Relaxed point defects in Si2Al15Ga16As31 (P1)

Each is one defect in a periodic cell, named by the atoms that it adds and removes. Nearby atoms may have rearranged, and its site needn't be the most stable one. Unless it was free, the lattice is the bulk crystal's, which may come from another functional.

One Si vacancy (Al15As31Ga16Si, charge -1, atomic moments summing to 0.6 μB), relaxed in r2SCAN:
63
Lattice="11.3299 -0.0022 -0.0022 -0.0022 11.3355 0.0001 -0.0022 0.0001 11.3408" pbc="T T T"
Ga 2.949 2.728 0.045
Al 0.044 5.621 0.042
Al 5.709 5.657 0.024
Si 0.066 11.22 0.012
Ga 8.548 2.776 0.075
Ga 2.966 8.538 0.099
Al 5.616 11.226 0.09
As 7.077 1.377 1.44
Ga 1.312 1.459 1.351
As 4.309 4.233 1.441
As 1.461 7.072 1.421
As 9.95 9.877 1.383
As 9.956 4.215 1.477
As 7.075 7.1 1.466
As 4.061 10.103 1.583
Ga 2.861 5.647 2.846
Ga 8.511 5.663 2.842
Al 5.576 8.594 2.76
Ga 8.521 11.329 2.844
Al 5.66 2.788 2.892
Al 0.094 8.519 2.86
Al 0.015 2.787 2.959
As 4.179 1.343 4.191
As 4.268 7.104 4.247
As 7.083 9.888 4.236
As 1.514 10.03 4.154
As 9.907 1.374 4.333
As 1.461 4.236 4.301
As 7.109 4.234 4.284
As 9.948 7.088 4.262
Ga 5.65 0.029 5.625
Al 2.82 8.554 5.617
Al 2.915 2.791 5.674
Al 8.516 2.811 5.713
Ga 0.043 5.656 5.687
Ga 5.667 5.665 5.667
Al 8.499 8.487 5.67
Ga 0.053 11.251 5.664
As 1.455 1.381 7.085
As 7.121 1.386 7.115
As 4.284 4.24 7.122
As 9.956 4.214 7.13
As 1.457 7.081 7.092
As 7.101 7.058 7.1
As 4.262 9.906 7.092
As 9.923 9.879 7.109
Ga 0.078 2.779 8.536
Ga 5.713 2.803 8.515
Al 2.86 5.647 8.533
Al 8.519 5.632 8.526
Ga 0.005 8.445 8.507
Ga 5.672 8.482 8.512
Al 2.855 11.331 8.531
Al 8.507 11.272 8.535
As 4.333 1.367 9.924
As 4.268 7.062 9.942
As 1.418 9.856 9.946
As 9.988 1.324 9.986
As 1.473 4.196 9.98
As 7.134 4.202 9.964
As 9.942 7.03 9.951
As 7.076 9.895 9.955
Ga 8.49 8.447 11.33

One Si vacancy (Al15As31Ga16Si, charge -3, atomic moments summing to 0.4 μB), relaxed in r2SCAN:
63
Lattice="11.3299 -0.0022 -0.0022 -0.0022 11.3355 0.0001 -0.0022 0.0001 11.3408" pbc="T T T"
Ga 8.56 8.543 0.065
Si 1.36 1.34 1.345
As 10.047 10.013 1.297
As 7.098 1.384 1.385
As 4.214 4.195 1.36
As 9.885 4.211 1.361
As 1.392 7.089 1.388
As 7.055 7.063 1.392
As 4.24 9.868 1.386
Al 11.307 2.743 2.747
Ga 2.734 11.312 2.719
Al 5.638 2.78 2.783
Ga 2.795 5.622 2.774
Ga 8.489 5.631 2.779
Al 5.641 8.473 2.814
Al 11.236 8.512 2.776
Ga 8.539 11.21 2.758
As 4.207 1.37 4.206
As 9.873 1.377 4.226
As 1.377 4.204 4.205
As 7.057 4.213 4.207
As 4.206 7.055 4.225
As 9.88 7.056 4.235
As 1.392 9.865 4.221
As 7.052 9.889 4.239
Al 2.797 2.792 5.632
Al 8.477 2.8 5.639
Ga 5.648 5.643 5.636
Ga 11.321 5.648 5.638
Ga 11.317 11.307 5.645
Al 2.798 8.481 5.662
Al 8.488 8.498 5.663
Ga 5.632 11.311 5.652
As 9.881 4.243 7.049
As 1.4 1.392 7.082
As 7.072 1.388 7.066
As 4.214 4.228 7.056
As 1.382 7.08 7.081
As 7.062 7.071 7.067
As 4.207 9.908 7.087
As 9.901 9.906 7.102
Ga 5.651 2.807 8.475
Ga 11.232 2.77 8.508
Al 2.8 5.658 8.483
Al 8.488 5.664 8.495
Ga 5.65 8.5 8.503
Al 8.546 0.055 8.551
Ga 0.072 8.581 8.578
Al 2.741 11.252 8.562
As 4.232 1.39 9.875
As 1.385 4.229 9.872
As 7.055 4.242 9.896
As 4.22 7.071 9.905
As 9.903 7.096 9.901
As 7.095 9.907 9.918
As 10.052 1.289 10.006
As 1.244 10.097 10.099
Ga 8.539 2.747 11.208
Ga 2.748 8.561 11.238
Ga 2.722 2.722 11.316
Al 5.63 5.646 11.314
Al 11.311 5.651 11.308
Al 5.644 11.317 11.322

One As vacancy (Al15As30Ga16Si2, charge +1), relaxed in r2SCAN:
63
Lattice="11.3299 -0.0022 -0.0022 -0.0022 11.3355 0.0001 -0.0022 0.0001 11.3408" pbc="T T T"
Ga 8.502 2.83 0.02
Al 11.295 5.69 0.004
Ga 2.827 8.504 0.019
Ga 2.532 3.016 0.26
As 7.008 1.416 1.342
Si 1.366 1.326 1.406
As 4.249 4.269 1.421
As 9.907 4.253 1.419
As 1.408 7.085 1.418
As 7.086 7.085 1.406
As 4.252 9.946 1.372
As 9.951 9.95 1.354
Ga 2.809 0.008 2.782
Ga 8.493 0.024 2.792
Al 5.64 2.817 2.832
Al 11.319 2.811 2.815
Ga 8.495 5.666 2.826
Al 0.024 8.518 2.837
Al 5.68 8.515 2.802
Ga 2.823 5.688 2.862
As 4.232 1.4 4.238
As 1.411 4.238 4.243
As 7.079 4.232 4.23
As 9.917 7.089 4.231
As 1.448 9.913 4.246
As 7.104 9.912 4.218
As 9.907 1.423 4.271
As 4.252 7.107 4.263
Ga 5.672 11.324 5.643
Al 2.834 2.83 5.659
Al 8.483 2.84 5.679
Ga 5.678 5.637 5.663
Ga 0.001 5.661 5.659
Al 2.829 8.521 5.694
Al 8.505 8.492 5.652
Ga 0.048 11.324 5.674
As 1.504 1.405 7.147
As 7.092 1.377 7.091
As 4.243 4.204 7.12
As 9.923 4.226 7.099
As 1.425 7.079 7.086
As 7.088 7.065 7.065
As 4.26 9.94 7.114
As 9.934 9.909 7.064
Ga 5.603 2.676 8.536
Ga 0.038 2.809 8.509
Al 8.473 5.631 8.485
Al 2.853 5.679 8.5
Ga 0.009 8.508 8.487
Ga 5.676 8.485 8.476
Al 8.52 11.294 8.489
Al 3.069 0.135 8.641
As 9.946 1.372 9.947
As 7.035 4.18 9.922
As 1.401 4.296 9.905
As 4.243 7.099 9.913
As 9.891 7.088 9.905
As 7.068 9.922 9.889
As 1.435 9.994 9.941
Al 5.57 0.039 11.168
Si 0.027 0.019 11.338
Al 5.656 5.675 11.322
Ga 8.483 8.508 11.32

One As vacancy (Al15As30Ga16Si2, charge +3), relaxed in r2SCAN:
63
Lattice="11.3299 -0.0022 -0.0022 -0.0022 11.3355 0.0001 -0.0022 0.0001 11.3408" pbc="T T T"
Si 11.326 0.031 0.014
Ga 8.549 2.83 0.017
Al 5.646 5.699 0.005
Al 11.31 5.687 0.015
Ga 2.84 8.477 0.027
Ga 2.496 3.047 0.286
Al 5.961 11.025 0.307
Si 1.373 1.319 1.398
As 7.086 1.47 1.436
As 4.25 4.264 1.414
As 9.915 4.261 1.424
As 1.411 7.091 1.426
As 7.089 7.089 1.417
As 9.941 9.954 1.367
As 4.213 9.898 1.463
Ga 2.776 0.023 2.822
Ga 8.526 0.024 2.843
Al 0.009 2.831 2.809
Ga 8.5 5.67 2.83
Al 0.017 8.517 2.843
Al 5.679 8.478 2.85
Al 5.625 2.846 2.861
Ga 2.815 5.677 2.852
As 4.229 1.403 4.234
As 9.928 1.434 4.248
As 1.414 4.245 4.249
As 7.082 4.247 4.236
As 9.91 7.094 4.237
As 7.101 9.916 4.232
As 4.243 7.085 4.251
As 1.433 9.91 4.26
Ga 5.663 0.011 5.611
Al 2.848 2.833 5.631
Al 8.517 2.851 5.646
Ga 5.68 5.681 5.631
Ga 11.316 11.317 5.63
Ga 11.325 5.666 5.653
Al 2.822 8.485 5.667
Al 8.502 8.499 5.66
As 7.115 1.375 7.062
As 1.392 1.465 7.06
As 9.911 4.247 7.097
As 4.215 4.281 7.069
As 1.416 7.079 7.088
As 7.082 7.081 7.069
As 4.286 9.91 7.081
As 9.914 9.919 7.075
Ga 5.949 3.11 8.216
Al 2.521 11.061 8.222
Ga 11.325 2.84 8.519
Al 2.833 5.703 8.516
Al 8.508 5.688 8.49
Ga 5.66 8.453 8.5
Ga 11.289 8.469 8.479
Al 8.531 11.318 8.508
As 9.946 1.379 9.948
As 1.399 4.291 9.896
As 4.237 7.099 9.923
As 9.91 7.08 9.92
As 7.089 9.898 9.875
As 7.105 4.264 9.961
As 1.341 9.918 9.993
Ga 8.509 8.485 11.328

One As vacancy (Al15As30Ga16Si2, charge -1), loosely relaxed in r2SCAN:
63
Lattice="11.3299 -0.0022 -0.0022 -0.0022 11.3355 0.0001 -0.0022 0.0001 11.3408" pbc="T T T"
Si 0.029 0.034 0.032
Al 5.64 0.016 0.014
Ga 2.756 2.784 0.007
Si 1.375 1.388 1.385
As 7.073 1.419 1.426
As 4.223 4.243 1.381
As 9.925 4.271 1.403
As 1.392 7.091 1.414
As 7.084 7.104 1.414
As 4.248 9.921 1.445
As 9.956 9.943 1.395
Ga 2.754 0.009 2.777
Al 5.625 2.826 2.81
Al 11.325 2.796 2.801
Ga 8.504 5.669 2.821
Al 5.651 8.493 2.849
Ga 2.856 5.656 2.853
Al 11.316 8.485 2.887
Ga 8.497 11.312 2.885
As 4.212 1.409 4.227
As 7.115 4.177 4.176
As 1.392 4.251 4.244
As 9.916 1.4 4.275
As 4.341 7.052 4.331
As 9.796 7.125 4.331
As 7.05 9.834 4.347
As 1.442 9.881 4.274
Ga 5.617 0.004 5.681
Al 8.495 2.817 5.665
Al 2.855 2.869 5.653
Ga 6.066 5.745 5.735
Ga 11.291 5.674 5.659
Al 2.883 8.497 5.708
Ga 11.291 11.256 5.662
Al 8.138 8.185 5.97
As 4.354 4.328 7.046
As 1.402 1.417 7.078
As 7.086 1.41 7.094
As 9.839 4.292 7.1
As 1.414 7.09 7.09
As 9.793 9.818 7.092
As 4.292 9.888 7.146
Al 8.241 5.866 8.219
Ga 6.068 8.383 8.304
Al 2.846 0.011 8.506
Ga 5.652 2.835 8.491
Ga 0.015 2.879 8.499
Al 2.895 5.707 8.487
Ga 11.289 8.499 8.499
Al 8.485 11.318 8.539
As 7.053 4.33 9.843
As 9.806 7.079 9.826
As 4.33 7.156 9.84
As 4.241 1.442 9.922
As 9.956 1.401 9.946
As 1.451 4.293 9.893
As 1.36 9.95 9.956
As 7.069 9.983 9.979
Ga 8.5 2.877 11.329
Al 5.629 5.705 11.326
Al 11.295 5.665 11.275
Ga 2.869 8.496 11.336
Ga 8.489 8.538 11.311

One As vacancy (Al15As30Ga16Si2, charge -3), loosely relaxed in r2SCAN:
63
Lattice="11.3299 -0.0022 -0.0022 -0.0022 11.3355 0.0001 -0.0022 0.0001 11.3408" pbc="T T T"
Si 0.026 0.025 0.041
Ga 2.784 2.777 0.003
Al 0.027 5.662 0.009
Si 1.376 1.391 1.382
As 7.079 1.426 1.411
As 4.245 4.254 1.36
As 9.929 4.261 1.429
As 1.396 7.115 1.426
As 7.074 7.103 1.428
As 9.938 9.949 1.411
As 4.258 9.956 1.401
Ga 2.751 0.012 2.774
Al 5.649 2.845 2.812
Al 11.312 2.773 2.823
Ga 2.823 5.664 2.806
Al 5.632 8.534 2.844
Ga 8.499 5.661 2.86
Al 11.257 8.455 2.92
Ga 8.435 11.28 2.924
As 4.227 1.414 4.214
As 1.401 4.242 4.229
As 7.043 4.238 4.229
As 4.192 7.1 4.211
As 9.876 1.403 4.291
As 1.38 9.91 4.261
As 9.733 7.125 4.403
As 7.088 9.744 4.397
Ga 11.284 5.666 5.645
Ga 5.962 6.041 5.629
Ga 5.645 11.304 5.634
Al 2.887 2.893 5.651
Al 8.469 2.86 5.677
Al 2.819 8.521 5.673
Ga 11.237 11.251 5.714
Al 7.875 7.665 6.354
As 4.368 4.392 6.992
As 1.437 1.413 7.054
As 7.093 1.402 7.088
As 9.916 4.234 7.124
As 1.402 7.094 7.093
As 9.749 9.753 7.071
As 4.24 9.912 7.106
Ga 5.99 8.354 8.182
Al 8.553 5.963 8.27
Ga 5.698 2.913 8.442
Al 2.868 0.042 8.486
Ga 0.059 2.832 8.492
Al 2.889 5.693 8.471
Ga 11.287 8.534 8.513
Al 8.516 11.286 8.517
As 7.152 4.378 9.802
As 4.342 7.146 9.81
As 9.964 1.387 9.947
As 4.286 1.482 9.882
As 1.462 4.279 9.905
As 7.061 9.925 9.92
As 9.95 7.085 9.97
As 1.391 9.981 9.95
Al 5.675 0.023 11.304
Ga 8.504 2.892 11.317
Al 5.673 5.699 11.291
Ga 2.886 8.496 11.317
Ga 8.489 8.525 11.322

One As vacancy (Al15As30Ga16Si2, charge -2, atomic moments summing to 0.5 μB), loosely relaxed in r2SCAN:
63
Lattice="11.3299 -0.0022 -0.0022 -0.0022 11.3355 0.0001 -0.0022 0.0001 11.3408" pbc="T T T"
Si 0.026 0.027 0.041
Ga 2.775 2.785 0.003
Si 1.378 1.391 1.381
As 7.076 1.416 1.427
As 4.244 4.255 1.36
As 9.934 4.266 1.419
As 1.401 7.105 1.421
As 7.079 7.103 1.421
As 4.254 9.942 1.418
As 9.942 9.942 1.405
Ga 2.752 0.011 2.774
Al 5.64 2.842 2.81
Al 11.316 2.777 2.815
Ga 2.84 5.656 2.822
Ga 8.514 5.672 2.844
Al 5.641 8.517 2.845
Al 11.272 8.458 2.91
Ga 8.458 11.273 2.92
As 4.223 1.413 4.216
As 1.398 4.244 4.229
As 7.082 4.215 4.205
As 9.891 1.391 4.286
As 4.248 7.083 4.256
As 1.404 9.893 4.258
As 9.736 7.141 4.39
As 7.065 9.759 4.401
Al 2.872 2.881 5.649
Ga 11.289 5.684 5.628
Al 8.478 2.833 5.669
Ga 6.002 5.911 5.659
Al 2.839 8.513 5.685
Ga 11.247 11.226 5.688
Ga 5.637 11.326 5.655
Al 7.875 7.87 6.266
As 4.366 4.376 7.003
As 1.413 1.406 7.054
As 7.093 1.407 7.097
As 9.911 4.241 7.093
As 1.406 7.092 7.09
As 9.75 9.754 7.09
As 4.237 9.929 7.113
Ga 6.002 8.441 8.211
Al 8.484 5.874 8.267
Al 2.85 0.046 8.499
Ga 0.052 2.843 8.498
Ga 5.678 2.892 8.454
Al 2.897 5.705 8.472
Ga 11.297 8.522 8.512
Al 8.508 11.297 8.529
As 7.122 4.352 9.818
As 4.357 7.162 9.8
As 9.963 1.393 9.95
As 4.271 1.477 9.896
As 1.463 4.288 9.895
As 9.901 7.086 9.917
As 7.063 9.957 9.95
As 1.383 9.974 9.955
Al 5.655 0.027 11.328
Ga 8.507 2.877 11.335
Al 0.01 5.662 11.321
Al 5.663 5.708 11.293
Ga 2.889 8.497 11.315
Ga 8.485 8.528 11.319

One interstitial Ga atom (Al15As31Ga17Si2, charge +1), loosely relaxed in r2SCAN:
65
Lattice="11.3299 -0.0022 -0.0022 -0.0022 11.3355 0.0001 -0.0022 0.0001 11.3408" pbc="T T T"
Ga 8.503 2.831 0.023
Al 5.654 5.654 0.003
Ga 2.809 8.485 0.002
Si 1.291 1.463 1.293
As 7.082 1.409 1.421
As 4.239 4.216 1.386
As 9.905 4.258 1.42
As 1.42 7.057 1.419
As 7.118 7.068 1.382
As 4.244 9.913 1.383
As 9.946 9.941 1.359
Ga 2.645 0.115 2.642
Ga 8.537 0.033 2.825
Al 5.67 2.844 2.816
Al 11.301 2.819 2.815
Ga 2.828 5.603 2.823
Ga 8.499 5.657 2.828
Al 5.719 8.422 2.796
Al 0.006 8.482 2.809
As 4.237 1.432 4.241
As 1.4 4.22 4.244
As 7.089 4.24 4.244
As 9.911 7.08 4.237
As 1.384 9.907 4.248
As 7.144 9.916 4.244
Ga 4.205 10.019 4.204
As 9.914 1.429 4.271
As 4.238 7.01 4.257
Ga 11.32 0.005 5.676
Al 2.816 2.836 5.685
Al 8.52 2.858 5.67
Ga 5.672 5.625 5.678
Ga 0.001 5.652 5.663
Al 2.793 8.429 5.726
Al 8.513 8.474 5.683
Ga 5.794 0.09 5.782
As 1.415 1.407 7.091
As 4.251 4.234 7.099
As 9.919 4.25 7.1
As 1.387 7.059 7.12
As 7.081 7.063 7.082
As 4.249 9.918 7.141
As 9.911 9.908 7.085
As 7.171 1.485 7.169
Al 2.826 0.033 8.537
Ga 0.026 2.838 8.51
Ga 5.659 2.843 8.531
Al 2.831 5.658 8.505
Al 8.494 5.66 8.508
Ga 5.678 8.473 8.517
Ga 11.296 8.495 8.507
Al 8.516 11.3 8.528
As 4.253 1.433 9.927
As 9.937 1.379 9.943
As 7.087 4.245 9.933
As 1.423 4.265 9.913
As 4.239 7.08 9.92
As 9.916 7.068 9.918
As 1.357 9.942 9.95
As 7.07 9.912 9.924
Si -0.002 0.023 11.338
Al 5.666 0.015 11.327
Ga 2.771 2.797 11.33
Al -0.004 5.653 11.338
Ga 8.509 8.5 11.294

One interstitial Ga atom (Al15As31Ga17Si2, charge +3), relaxed in r2SCAN:
65
Lattice="11.3299 -0.0022 -0.0022 -0.0022 11.3355 0.0001 -0.0022 0.0001 11.3408" pbc="T T T"
Si 11.222 0.038 0.022
Ga 8.502 2.835 0.038
Al 11.325 5.659 0.005
Ga 2.869 0.081 0.108
Ga 2.853 8.378 0.055
Si 1.293 1.401 1.39
As 7.076 1.437 1.439
As 4.227 4.242 1.414
As 9.921 4.251 1.423
As 1.387 7.063 1.45
As 7.098 7.069 1.385
As 9.894 9.934 1.38
As 4.298 9.876 1.463
Ga 8.5 0.034 2.835
Al 5.639 2.842 2.836
Ga 2.841 5.666 2.839
Ga 8.488 5.658 2.837
Al 11.316 8.504 2.83
Ga 2.755 0 2.917
Al 11.292 2.902 2.918
Al 5.776 8.419 2.907
As 4.227 1.425 4.244
As 7.069 4.242 4.238
As 9.898 7.087 4.239
As 9.914 1.415 4.264
As 1.438 4.271 4.271
As 4.254 7.08 4.25
As 1.385 9.884 4.272
As 7.113 9.93 4.255
Ga 5.643 11.33 5.646
Al 2.832 2.839 5.675
Al 8.486 2.845 5.66
Ga 5.675 5.661 5.66
Ga 11.305 5.664 5.661
Al 2.84 8.496 5.656
Al 8.503 8.493 5.675
Ga -0.003 11.334 5.664
As 1.391 1.436 7.062
As 7.103 1.377 7.061
As 4.256 4.246 7.087
As 9.897 4.242 7.089
As 1.448 7.063 7.062
As 7.086 7.073 7.074
As 4.24 9.906 7.079
As 9.929 9.917 7.087
Al 2.832 0.047 8.415
Ga 5.801 2.911 8.403
Ga 11.268 8.386 8.403
Ga 11.324 2.831 8.491
Al 2.835 5.654 8.497
Al 8.5 5.672 8.497
Ga 5.662 8.481 8.465
Al 8.492 11.295 8.498
As 4.277 1.446 9.894
As 9.893 1.397 9.929
As 1.379 4.277 9.887
As 7.109 4.255 9.941
As 4.253 7.077 9.889
As 9.924 7.071 9.926
As 7.074 9.882 9.884
As 1.361 9.986 9.989
Ga 2.745 2.914 11.337
Al 5.642 5.655 11.337
Ga 8.491 8.492 11.294
Al 5.778 11.322 11.333

One interstitial Ga atom (Al15As31Ga17Si2, charge -1), loosely relaxed in r2SCAN:
65
Lattice="11.3299 -0.0022 -0.0022 -0.0022 11.3355 0.0001 -0.0022 0.0001 11.3408" pbc="T T T"
Al 5.638 0.015 0.002
Si 0.026 0.154 0.029
Ga 2.796 2.787 0.024
Ga 8.491 2.791 0.002
Al 5.619 5.656 0.004
Ga 2.84 8.565 0.036
As 9.997 9.969 1.324
Si 1.429 1.419 1.381
As 7.073 1.387 1.417
As 4.245 4.225 1.406
As 9.908 4.164 1.439
As 1.478 7.081 1.429
As 7.051 7.062 1.4
Ga 9.862 7.094 1.433
As 4.288 9.926 1.442
Ga 2.789 0.034 2.765
Ga 8.53 -0.003 2.816
Al 0.033 2.776 2.842
Al 5.625 2.793 2.825
Al 5.674 8.494 2.845
Ga 8.4 5.523 2.936
Ga 2.856 5.642 2.86
Al 0.056 8.553 2.891
As 4.222 1.395 4.242
As 7.106 9.909 4.239
As 9.917 1.403 4.259
As 7.01 4.147 4.323
As 1.41 4.245 4.269
As 9.934 7.045 4.287
As 4.262 7.077 4.264
As 1.465 9.936 4.272
Ga 0.011 0.006 5.665
Ga 5.662 0.004 5.661
Al 2.832 2.837 5.666
Al 8.511 2.794 5.694
Ga 0.008 5.663 5.738
Ga 5.643 5.664 5.696
Al 2.842 8.499 5.68
Al 8.493 8.487 5.665
As 1.421 1.422 7.081
As 7.092 1.408 7.092
As 9.909 4.228 7.096
As 4.234 4.252 7.106
As 1.44 7.11 7.115
As 7.077 7.074 7.082
As 4.218 9.936 7.092
As 9.917 9.916 7.051
Al 2.818 0.044 8.533
Al 8.523 -0.002 8.472
Ga 0.016 2.848 8.497
Ga 5.669 2.828 8.502
Al 8.473 5.647 8.49
Al 2.83 5.688 8.521
Ga 5.63 8.5 8.467
Ga -0.003 8.552 8.504
As 7.02 9.98 9.846
As 4.256 1.437 9.922
As 9.963 1.403 9.899
As 1.436 4.248 9.918
As 7.078 4.241 9.931
As 4.234 7.112 9.929
As 9.922 7.068 9.854
As 1.359 10.007 9.98
Ga 8.43 8.592 11.211
Al 0.014 5.622 11.334

One interstitial Ga atom (Al15As31Ga17Si2, charge -3), loosely relaxed in r2SCAN:
65
Lattice="11.3299 -0.0022 -0.0022 -0.0022 11.3355 0.0001 -0.0022 0.0001 11.3408" pbc="T T T"
Si 0.116 0.172 0.005
Ga 2.804 2.796 0.005
Ga 8.53 2.82 0.016
Ga 2.811 8.523 0.049
Ga 7.564 9.41 0.924
Ga 9.473 7.421 1.033
As 10.088 10.026 1.304
Si 1.493 1.418 1.375
As 7.105 1.393 1.386
As 4.262 4.192 1.387
As 9.948 4.193 1.434
As 1.457 7.045 1.424
As 4.283 9.893 1.395
As 6.998 6.823 1.513
Al 0.069 2.779 2.806
Al 5.655 2.777 2.813
Ga 2.894 5.647 2.832
Al 11.278 8.441 2.787
Al 5.744 8.508 2.8
Ga 2.789 11.308 2.756
Ga 8.562 11.331 2.822
Ga 8.499 5.488 2.952
As 4.245 1.359 4.224
As 1.446 4.242 4.245
As 4.292 7.093 4.237
As 1.431 9.842 4.208
As 9.958 1.422 4.252
As 7.057 4.103 4.326
As 9.911 7.04 4.282
As 7.146 9.898 4.278
Al 2.858 2.821 5.643
Ga 0.054 11.319 5.622
Al 8.54 2.77 5.713
Ga 5.656 5.641 5.655
Ga 0.019 5.663 5.705
Al 2.84 8.478 5.656
Al 8.514 8.474 5.708
Ga 5.686 11.324 5.679
As 9.96 9.921 7.047
As 1.452 1.407 7.061
As 7.137 1.373 7.112
As 4.248 4.237 7.09
As 9.939 4.22 7.086
As 7.081 7.032 7.071
As 1.455 7.091 7.107
As 4.234 9.899 7.079
Al 2.852 0.03 8.508
Ga 0.05 2.845 8.493
Ga 5.695 2.813 8.475
Al 2.829 5.659 8.521
Al 8.527 5.656 8.493
Ga 5.659 8.476 8.474
Ga 11.324 8.511 8.515
Al 8.537 11.282 8.512
As 7.069 9.901 9.838
As 4.265 1.444 9.9
As 9.994 1.398 9.904
As 7.116 4.223 9.892
As 1.413 4.268 9.948
As 4.239 7.082 9.927
As 9.863 7.123 9.868
As 1.398 9.987 9.943
Al 5.628 5.59 11.309
Al 11.272 5.705 11.329
Al 5.666 11.321 11.277

One interstitial Ga atom (Al15As31Ga17Si2, charge +2, atomic moments summing to 0.6 μB), relaxed in r2SCAN:
65
Lattice="11.3299 -0.0022 -0.0022 -0.0022 11.3355 0.0001 -0.0022 0.0001 11.3408" pbc="T T T"
Si 11.251 0.026 0.017
Ga 8.503 2.835 0.026
Ga 2.761 2.906 0.006
Al 5.659 5.663 0.002
Ga 2.838 8.401 0.031
Ga 2.862 0.079 0.083
Si 1.306 1.415 1.406
As 7.08 1.433 1.433
As 4.241 4.25 1.415
As 9.914 4.254 1.417
As 1.393 7.059 1.438
As 7.095 7.082 1.399
As 9.908 9.933 1.379
As 4.297 9.87 1.473
Ga 8.5 0.026 2.836
Al 5.647 2.841 2.84
Ga 2.839 5.661 2.841
Ga 8.491 5.66 2.829
Al -0.002 8.501 2.834
Ga 2.76 0.012 2.908
Al 11.288 2.874 2.886
Al 5.746 8.431 2.908
As 7.078 4.244 4.242
As 9.902 7.082 4.24
As 4.24 1.42 4.255
As 9.908 1.413 4.266
As 1.43 4.254 4.258
As 4.247 7.078 4.259
As 1.394 9.886 4.274
As 7.105 9.923 4.253
Ga 5.661 -0.002 5.66
Al 2.835 2.839 5.673
Al 8.489 2.836 5.664
Ga 5.669 5.66 5.658
Ga 11.324 5.663 5.661
Al 2.832 8.492 5.67
Al 8.497 8.491 5.667
Ga 11.324 11.328 5.663
As 1.404 1.424 7.068
As 7.1 1.396 7.075
As 9.904 4.242 7.085
As 4.254 4.256 7.08
As 1.426 7.078 7.078
As 7.083 7.072 7.073
As 4.244 9.906 7.082
As 9.906 9.916 7.073
Al 2.839 0.032 8.444
Ga 5.766 2.914 8.427
Ga 11.253 8.429 8.436
Ga 0.005 2.832 8.493
Al 2.829 5.664 8.49
Al 8.497 5.667 8.494
Ga 5.663 8.483 8.476
Al 8.489 11.303 8.495
As 9.907 1.389 9.93
As 4.302 1.472 9.879
As 1.391 4.277 9.89
As 7.108 4.26 9.934
As 4.253 7.071 9.895
As 9.909 7.063 9.918
As 1.334 9.937 9.942
As 7.077 9.89 9.894
Al 11.317 5.657 11.337
Ga 8.493 8.489 11.301
Al 5.751 11.325 11.332

One interstitial Ga atom (Al15As31Ga17Si2, charge -2, atomic moments summing to 0.5 μB), loosely relaxed in r2SCAN:
65
Lattice="11.3299 -0.0022 -0.0022 -0.0022 11.3355 0.0001 -0.0022 0.0001 11.3408" pbc="T T T"
Si 0.109 0.138 0.001
Ga 2.794 2.785 0.009
Ga 8.534 2.818 0.022
Ga 2.837 8.505 0.035
Ga 7.534 9.445 0.91
Ga 9.478 7.435 1.006
As 10.073 10.038 1.334
Si 1.465 1.407 1.376
As 7.095 1.397 1.389
As 4.26 4.187 1.384
As 9.95 4.211 1.426
As 1.472 7.038 1.413
As 4.272 9.904 1.4
As 7.005 6.85 1.511
Ga 8.552 0.015 2.842
Al 0.06 2.787 2.807
Al 5.657 2.782 2.82
Ga 2.903 5.641 2.831
Al 11.299 8.426 2.782
Al 5.733 8.515 2.807
Ga 2.779 11.313 2.765
Ga 8.503 5.504 2.948
As 4.247 1.357 4.228
As 1.448 4.243 4.244
As 4.286 7.096 4.242
As 1.424 9.84 4.21
As 9.955 1.433 4.266
As 7.063 4.121 4.319
As 9.921 7.037 4.29
As 7.141 9.902 4.283
Al 2.863 2.818 5.642
Ga 0.053 11.316 5.622
Al 8.531 2.78 5.717
Ga 5.66 5.646 5.653
Ga 0.028 5.653 5.706
Al 2.834 8.479 5.657
Al 8.521 8.471 5.708
Ga 5.684 11.32 5.682
As 1.452 1.401 7.059
As 7.128 1.377 7.112
As 4.255 4.239 7.083
As 9.937 4.22 7.097
As 7.086 7.033 7.074
As 1.451 7.086 7.109
As 4.233 9.894 7.078
As 9.961 9.919 7.058
Al 2.855 0.022 8.504
Ga 0.055 2.831 8.491
Ga 5.692 2.816 8.475
Al 2.837 5.652 8.514
Al 8.526 5.652 8.503
Ga 0.003 8.507 8.515
Ga 5.661 8.474 8.469
Al 8.533 11.283 8.512
As 7.052 9.917 9.832
As 9.988 1.391 9.915
As 4.252 1.454 9.895
As 1.428 4.249 9.931
As 7.116 4.215 9.9
As 4.251 7.073 9.917
As 9.882 7.113 9.87
As 1.403 9.971 9.949
Al 5.648 0.003 11.267
Al 5.639 5.589 11.313
Al 11.311 5.682 11.302
